Relaxed point defects in BP (F-43m)

Each is one defect in a periodic cell, named by the atoms that it adds and removes. Nearby atoms may have rearranged, and its site needn't be the most stable one. Unless it was free, the lattice is the bulk crystal's, which may come from another functional.

One interstitial H atom (B16HP16, net moment 1 μB), relaxed in r2SCAN+rVV10 with the lattice free:
33
Lattice="-4.5386 4.5386 4.5386 -4.5386 -4.5386 4.5386 4.5386 -4.5386 4.5386" pbc="T T T"
P 1.136 -1.142 3.401
P -1.131 1.125 3.396
B -2.267 -2.256 4.532
B 2.272 -2.276 4.532
B 0.003 -0.006 4.532
B -2.267 2.243 4.532
P -3.401 -3.41 5.667
P 1.141 -3.409 5.667
P -1.131 -1.138 5.667
P -3.402 1.125 5.667
B -2.267 -4.545 6.82
B 2.272 -4.545 6.801
B -4.542 -2.27 6.807
B -0.003 -2.282 6.795
B -2.267 -0.006 6.801
B -4.53 2.269 6.795
P 1.136 -5.676 7.935
P -1.131 -3.409 7.939
P -3.398 -1.142 7.935
P 1.137 -1.141 7.936
P -5.67 1.128 7.936
P -1.135 1.129 7.935
B 0.003 -4.545 9.07
B -2.267 -2.276 9.07
H -6.805 -0.006 9.07
B -4.517 -0.006 9.07
B -0.017 -0.006 9.07
P -1.131 -5.681 10.202
P -3.402 -3.409 10.202
P -5.67 -1.141 10.205
P -1.135 -1.142 10.206
B -2.267 -4.545 11.32
B -4.53 -2.282 11.346
